Relaxed surfaces of Se3TaB (P3m1)

Miller indices refer to the conventional cell with roughly a = 3.4 Å, c = 9.4 Å. A slab's termination, or an adsorbate's site, needn't be the most stable one. Unless it was free, the lattice is the bulk crystal's, which may come from another functional.

A (0001) slab (2 B, 6 Se and 2 Ta atoms), relaxed in r2SCAN+rVV10 with the first 4 atoms held:
10
Lattice="3.4 0 0 -1.7 2.9445 0 0 0 30.4357" pbc="T T F"
B 0 0 12.761
Se 1.7 0.981 13.631
Se 0 0 16.805
Ta 0 1.963 18.481
Se 0 0 7.448
Ta 0 1.963 9.127
Se 0 0 10.771
Se 0 0 20.124
B 0 0 22.12
Se 1.7 0.981 22.967
